Relaxed point defects in AgAu2Al3O6 (C2/m)

Each is one defect in a periodic cell, named by the atoms that it adds and removes. Nearby atoms may have rearranged, and its site needn't be the most stable one. Unless it was free, the lattice is the bulk crystal's, which may come from another functional.

Au in place of one O atom (Ag8Al24Au17O47, charge -1), relaxed in r2SCAN:
96
Lattice="8.367 0 6.1303 -1.6611 -8.6793 6.1149 1.6611 -8.6793 -6.1149" pbc="T T T"
O 1.683 -8.719 -3.87
Al 3.332 -8.696 -2.992
Al 0.806 -7.316 -2.873
Al 0.785 -4.28 -2.888
O 4.996 -8.709 -2.091
O 2.49 -10.18 -2.033
O 2.526 -7.268 -1.942
Au 4.974 -11.567 0.03
Au 7.514 -10.099 0.003
Ag 5.023 -8.682 0.04
Au 7.559 -7.189 -0.007
Ag 2.419 -13.049 0.054
Au 2.48 -10.168 0.06
Au 2.526 -7.27 0.109
Au 5.039 -5.792 0.058
Ag 2.502 -4.323 0.1
Au 0.032 -14.498 1.651
O 7.466 -12.895 1.988
O 0.129 -5.811 1.988
O 4.94 -14.487 2.063
O 4.963 -11.53 2.108
O 7.496 -10.102 2.087
O 0.051 -8.715 2.137
O 7.464 -7.237 2.122
O 4.981 -5.799 2.12
O 4.978 -2.878 2.124
O 0.006 -2.85 2.072
O 2.481 -1.472 2.149
O 2.525 -15.93 2.203
O -0.007 -11.523 2.193
O 2.481 -10.143 2.155
O 4.997 -8.689 2.176
O 2.51 -7.231 2.162
O 2.538 -4.332 2.202
O 7.516 -4.315 2.213
O 2.535 -13.006 2.278
Al 6.63 -14.442 2.853
Al 6.671 -11.576 3.03
Al 6.659 -8.682 3.044
Al 6.675 -5.767 3.042
Al 4.185 -15.964 3.089
Al 4.184 -13 3.091
Al 1.661 -11.583 3.128
Al 4.161 -10.102 3.096
Al 9.174 -10.124 3.093
Al 1.666 -8.675 3.12
Al 4.165 -7.26 3.085
Al 1.663 -5.767 3.084
Al 4.165 -4.341 3.087
Al 1.659 -2.924 3.108
Al 6.658 -2.908 3.064
Al 4.161 -1.437 3.096
Al 1.737 -14.445 3.294
O 5.852 -13.034 3.895
O 0.766 -4.351 3.926
O 5.878 -15.887 3.963
O 8.343 -11.578 3.963
O 5.852 -10.145 4.028
O 3.321 -8.679 4.011
O 8.283 -8.719 4.018
O 0.807 -7.209 4.007
O 5.837 -7.216 3.996
O 3.341 -5.802 4.046
O 5.805 -4.344 3.96
O 5.853 -1.463 4.033
O 3.415 -14.489 4.104
O 0.82 -12.976 4.112
O 3.367 -11.538 4.087
O 0.83 -10.106 4.089
O 8.298 -5.808 4.086
O 3.343 -2.888 4.064
O 8.323 -2.834 4.083
Au 8.36 -14.34 5.414
Au 5.809 -7.274 6.03
Ag 5.83 -4.327 6.039
Ag 5.909 -13.045 6.119
Au 5.851 -10.17 6.119
Ag 3.299 -8.678 6.149
Ag 8.352 -8.734 6.144
Au 3.287 -5.795 6.109
Au 8.361 -5.802 6.111
Au 8.352 -2.831 6.143
Ag 8.348 -17.237 6.151
Au 3.351 -11.562 6.16
Au 8.35 -11.614 6.153
Au 0.816 -10.097 6.175
Au 0.766 -7.19 6.168
O 5.761 -7.347 8.045
O 5.839 -10.176 8.212
O 3.336 -8.717 8.284
Al 7.544 -7.294 9.022
Al 7.53 -4.315 9.001
Al 5.01 -8.693 9.144
Al 7.521 -10.092 9.205
O 6.669 -5.824 9.537
O 6.661 -8.648 10.028

Au in place of one O atom (Ag8Al24Au17O47, charge -3), loosely relaxed in r2SCAN:
96
Lattice="8.367 0 6.1303 -1.6611 -8.6793 6.1149 1.6611 -8.6793 -6.1149" pbc="T T T"
O 1.694 -8.724 -3.873
Al 3.329 -8.706 -2.976
Al 0.8 -7.318 -2.915
Al 0.806 -4.245 -2.833
O 2.495 -10.184 -2.071
O 5.006 -8.712 -2.082
O 2.514 -7.281 -1.944
Au 4.948 -11.563 0.019
Au 7.5 -10.08 -0.038
Ag 4.994 -8.692 0.038
Au 7.562 -7.18 -0.022
Ag 2.361 -13.051 0.065
Au 2.411 -10.233 0.078
Au 2.503 -7.293 0.105
Au 5.051 -5.799 0.061
Ag 2.52 -4.325 0.147
Au 0.032 -14.425 1.66
O 7.405 -12.957 1.894
O 4.92 -14.493 2.046
O 7.468 -10.051 2.001
O 0.136 -5.812 1.968
O 0.083 -2.863 2.023
O 4.941 -11.529 2.084
O 7.461 -7.218 2.143
O 4.983 -5.793 2.118
O 4.978 -2.881 2.131
O 2.526 -15.937 2.243
O 2.484 -10.136 2.229
O 0.06 -8.707 2.172
O 4.985 -8.664 2.162
O 2.52 -7.226 2.157
O 2.552 -4.332 2.211
O 7.516 -4.312 2.241
O 2.507 -1.472 2.169
O 2.534 -12.997 2.325
O 0.006 -11.509 2.481
Al 6.63 -14.447 2.825
Al 6.678 -11.579 2.957
Al 6.659 -8.679 3.025
Al 6.685 -5.764 3.046
Al 4.186 -15.965 3.086
Al 4.186 -13 3.091
Al -0.845 -10.079 3.13
Al 4.166 -10.092 3.096
Al 9.175 -10.134 3.052
Al 1.674 -8.663 3.142
Al 4.169 -7.25 3.082
Al 1.661 -5.763 3.08
Al 4.168 -4.34 3.087
Al 1.66 -2.922 3.11
Al 6.659 -2.901 3.067
Al 4.163 -1.436 3.097
Al 1.664 -11.573 3.206
Al 1.74 -14.451 3.312
O 8.335 -11.587 3.695
O 5.875 -15.888 3.91
O 5.856 -13.035 3.851
O 0.77 -4.353 3.906
O 5.857 -10.144 3.963
O 8.281 -8.723 3.981
O 3.346 -8.65 4.024
O 0.819 -7.183 3.991
O 5.833 -7.212 3.997
O 3.344 -5.796 4.043
O 5.796 -4.347 3.951
O 5.83 -1.455 4.022
O 3.431 -14.499 4.115
O 3.395 -11.536 4.112
O 8.313 -5.806 4.087
O 3.345 -2.891 4.063
O 8.245 -2.833 4.14
O 0.867 -13.03 4.206
O 0.865 -10.029 4.187
Au 8.302 -14.401 5.415
Au 5.827 -7.286 6.02
Ag 5.817 -4.335 5.991
Ag 5.928 -13.028 6.112
Au 5.919 -10.215 6.107
Ag 8.35 -8.855 6.142
Ag 3.33 -8.676 6.147
Au 3.265 -5.8 6.099
Au 8.36 -5.837 6.1
Au 8.355 -2.822 6.147
Ag 8.335 -17.201 6.153
Au 8.334 -11.69 6.177
Au 3.376 -11.554 6.174
Au 0.832 -10.073 6.225
Au 0.752 -7.163 6.183
O 5.769 -7.354 8.028
O 5.837 -10.174 8.252
O 3.325 -8.723 8.269
Al 7.55 -7.279 9.03
Al 7.525 -4.297 8.969
Al 5.009 -8.694 9.128
O 6.673 -5.798 9.523
O 6.651 -8.632 10.02

Au in place of one O atom (Ag8Al24Au17O47, charge -2, atomic moments summing to 0.9 μB), loosely relaxed in r2SCAN:
96
Lattice="8.367 0 6.1303 -1.6611 -8.6793 6.1149 1.6611 -8.6793 -6.1149" pbc="T T T"
O 1.688 -8.72 -3.874
Al 3.328 -8.701 -2.981
Al 0.804 -7.317 -2.894
Al 0.797 -4.262 -2.854
O 5 -8.712 -2.084
O 2.49 -10.183 -2.049
O 2.519 -7.278 -1.94
Au 4.962 -11.567 0.024
Au 7.51 -10.088 -0.023
Ag 5.008 -8.686 0.04
Au 7.564 -7.183 -0.017
Ag 2.392 -13.041 0.062
Au 2.444 -10.19 0.07
Au 2.513 -7.282 0.111
Au 5.045 -5.792 0.061
Ag 2.511 -4.324 0.129
Au 0.04 -14.461 1.652
O 7.432 -12.932 1.934
O 7.48 -10.076 2.036
O 0.13 -5.811 1.981
O 0.049 -2.855 2.046
O 4.926 -14.493 2.056
O 4.95 -11.531 2.096
O 7.466 -7.226 2.124
O 4.983 -5.796 2.12
O 4.979 -2.879 2.127
O 2.522 -15.932 2.229
O 2.479 -10.142 2.191
O 0.056 -8.716 2.155
O 4.991 -8.677 2.168
O 2.514 -7.228 2.162
O 2.544 -4.332 2.21
O 7.521 -4.313 2.224
O 2.493 -1.47 2.163
O 2.532 -13.005 2.305
O -0.002 -11.525 2.355
Al 6.627 -14.445 2.833
Al 6.675 -11.58 2.987
Al 6.659 -8.681 3.03
Al 6.683 -5.764 3.039
Al 4.184 -15.965 3.089
Al 4.184 -13.001 3.091
Al -0.844 -10.088 3.106
Al 4.162 -10.098 3.096
Al 9.172 -10.13 3.067
Al 1.669 -8.67 3.133
Al 4.167 -7.255 3.084
Al 1.659 -5.765 3.085
Al 4.166 -4.34 3.087
Al 1.658 -2.924 3.112
Al 6.661 -2.905 3.062
Al 4.161 -1.436 3.097
Al 1.66 -11.582 3.173
Al 1.739 -14.451 3.31
O 8.339 -11.589 3.808
O 5.878 -15.887 3.941
O 5.856 -13.036 3.87
O 0.765 -4.351 3.916
O 5.856 -10.145 3.993
O 3.333 -8.665 4.016
O 8.28 -8.722 3.995
O 0.811 -7.196 3.998
O 5.839 -7.213 3.991
O 3.342 -5.799 4.043
O 5.801 -4.345 3.951
O 5.842 -1.46 4.023
O 3.426 -14.494 4.112
O 3.381 -11.537 4.1
O 0.848 -10.068 4.144
O 8.302 -5.81 4.086
O 3.345 -2.891 4.063
O 8.281 -2.834 4.115
O 0.846 -13.008 4.167
Au 8.34 -14.36 5.413
Au 5.819 -7.283 6.023
Ag 5.821 -4.331 6.01
Ag 5.926 -13.032 6.114
Au 5.886 -10.186 6.111
Ag 8.351 -8.789 6.141
Ag 3.313 -8.677 6.148
Au 3.274 -5.797 6.104
Au 8.363 -5.819 6.107
Au 8.353 -2.828 6.146
Ag 8.346 -17.212 6.151
Au 3.362 -11.558 6.167
Au 8.347 -11.642 6.166
Au 0.822 -10.082 6.205
Au 0.75 -7.178 6.179
O 5.763 -7.351 8.038
O 5.84 -10.175 8.23
O 3.331 -8.719 8.28
Al 7.548 -7.289 9.026
Al 7.524 -4.303 8.981
Al 5.012 -8.694 9.134
O 6.668 -5.812 9.528
O 6.656 -8.641 10.027

Au in place of one O atom (Ag8Al24Au17O47, charge -4, atomic moments summing to 0.9 μB), loosely relaxed in r2SCAN:
96
Lattice="8.367 0 6.1303 -1.6611 -8.6793 6.1149 1.6611 -8.6793 -6.1149" pbc="T T T"
O 1.691 -8.723 -3.845
Al 3.331 -8.698 -2.943
Al 0.789 -7.321 -2.905
Al 0.807 -4.252 -2.852
O 2.494 -10.193 -2.051
O 5.026 -8.747 -2.044
O 2.483 -7.286 -1.919
Au 4.944 -11.561 0.019
Au 7.507 -10.051 -0.038
Au 7.596 -7.154 -0.004
Ag 2.357 -13.059 0.065
Au 2.415 -10.238 0.083
Ag 5.022 -8.68 0.062
Au 2.511 -7.294 0.108
Au 5.086 -5.796 0.081
Ag 2.533 -4.306 0.139
Au 0.07 -14.449 1.654
O 7.407 -12.952 1.896
O 0.125 -5.783 1.943
O 4.901 -14.48 2.039
O 7.467 -10.048 2.016
O 0.084 -2.844 2.026
O 4.94 -11.514 2.089
O 0.049 -8.745 2.124
O 2.549 -7.226 2.134
O 4.998 -5.796 2.133
O 4.979 -2.887 2.14
O 2.48 -10.139 2.218
O 4.994 -8.666 2.178
O 7.476 -7.233 2.229
O 2.558 -4.329 2.201
O 2.5 -1.464 2.183
O 2.538 -12.992 2.349
O 7.519 -4.309 2.251
O 2.526 -15.931 2.372
O 0.01 -11.513 2.464
Al 6.62 -14.45 2.811
Al 6.679 -11.58 2.954
Al 6.662 -8.681 3.048
Al 4.191 -15.97 3.103
Al 4.19 -12.996 3.093
Al -0.847 -10.084 3.116
Al 4.162 -10.087 3.101
Al 9.18 -10.133 3.061
Al 1.666 -8.661 3.118
Al 4.168 -7.248 3.084
Al 1.651 -5.766 3.056
Al 6.695 -5.764 3.056
Al 4.167 -4.348 3.087
Al 1.661 -2.922 3.106
Al 6.662 -2.906 3.067
Al 4.163 -1.443 3.103
Al 1.665 -11.575 3.209
Al 1.76 -14.46 3.331
O 8.339 -11.588 3.704
O 5.883 -15.889 3.838
O 5.861 -13.027 3.831
O 0.81 -7.195 3.866
O 0.766 -4.348 3.876
O 5.86 -10.146 3.977
O 8.286 -8.747 4.015
O 3.336 -8.646 4.012
O 5.815 -7.208 4.007
O 3.33 -5.799 4.023
O 5.793 -4.348 3.955
O 5.841 -1.459 4.011
O 3.459 -14.472 4.146
O 3.397 -11.518 4.116
O 8.316 -5.793 4.088
O 3.344 -2.906 4.058
O 8.249 -2.831 4.129
O 0.866 -13.028 4.202
O 0.861 -10.025 4.172
Au 8.3 -14.428 5.406
Au 5.814 -7.294 6.018
Ag 5.794 -4.329 5.994
Ag 5.934 -13.056 6.114
Au 5.909 -10.225 6.105
Ag 8.353 -8.859 6.136
Ag 3.28 -8.65 6.139
Au 3.214 -5.807 6.089
Au 8.364 -5.808 6.091
Au 8.356 -2.81 6.142
Ag 8.338 -17.205 6.153
Au 8.344 -11.737 6.176
Au 3.372 -11.541 6.181
Au 0.819 -10.026 6.227
Au 0.659 -7.131 6.192
O 5.79 -7.36 8.012
O 5.833 -10.185 8.231
O 3.314 -8.743 8.262
Al 7.562 -7.288 9.003
Al 7.529 -4.294 8.962
Al 5.012 -8.69 9.104
O 6.673 -5.801 9.504
O 6.656 -8.64 9.992
